Relaxed surfaces of HfMoN (P4/nmm)

Miller indices refer to the conventional cell with roughly a = 3.2 Å, c = 7.8 Å. A slab's termination, or an adsorbate's site, needn't be the most stable one. Unless it was free, the lattice is the bulk crystal's, which may come from another functional.

A (001) slab with H added as an adsorbate (HHf8Mo8N8), relaxed in RPBE with the first 12 atoms held:
25
Lattice="6.4297 0 0 0 6.4297 0 0 0 20.7834" pbc="T T F"
N 0.804 0.804 6.214
N 4.019 0.804 6.214
N 0.804 4.019 6.214
N 4.019 4.019 6.214
Hf 2.411 2.411 6.523
Hf 5.626 2.411 6.523
Hf 2.411 5.626 6.523
Hf 5.626 5.626 6.523
Mo 0.804 0.804 8.471
Mo 4.019 0.804 8.471
Mo 0.804 4.019 8.471
Mo 4.019 4.019 8.471
Mo 2.407 2.407 9.798
Mo 5.63 2.407 9.798
Mo 2.407 5.63 9.798
Mo 5.63 5.63 9.798
Hf 4.019 4.019 11.74
Hf 4.019 0.804 11.762
Hf 0.804 4.019 11.762
N 2.42 2.42 12.031
N 5.617 2.42 12.031
N 2.42 5.617 12.031
N 5.617 5.617 12.031
Hf 0.804 0.804 12.079
H 0.804 0.804 13.965

A (001) slab with H added as an adsorbate (HHf8Mo8N8), relaxed in RPBE with the first 12 atoms held:
25
Lattice="6.4297 0 0 0 6.4297 0 0 0 20.7834" pbc="T T F"
N 0.804 0.804 6.214
N 4.019 0.804 6.214
N 0.804 4.019 6.214
N 4.019 4.019 6.214
Hf 2.411 2.411 6.523
Hf 5.626 2.411 6.523
Hf 2.411 5.626 6.523
Hf 5.626 5.626 6.523
Mo 0.804 0.804 8.471
Mo 4.019 0.804 8.471
Mo 0.804 4.019 8.471
Mo 4.019 4.019 8.471
Mo 2.41 2.411 9.776
Mo 5.625 2.411 9.819
Mo 2.411 5.626 9.819
Mo 5.626 5.626 9.863
Hf 0.836 0.835 11.731
Hf 3.989 0.834 11.731
Hf 0.836 3.988 11.731
Hf 3.989 3.988 11.731
N 2.412 2.411 12.028
N 5.627 2.411 12.091
N 2.411 5.626 12.091
N 5.624 5.626 12.286
H 5.639 5.626 13.315
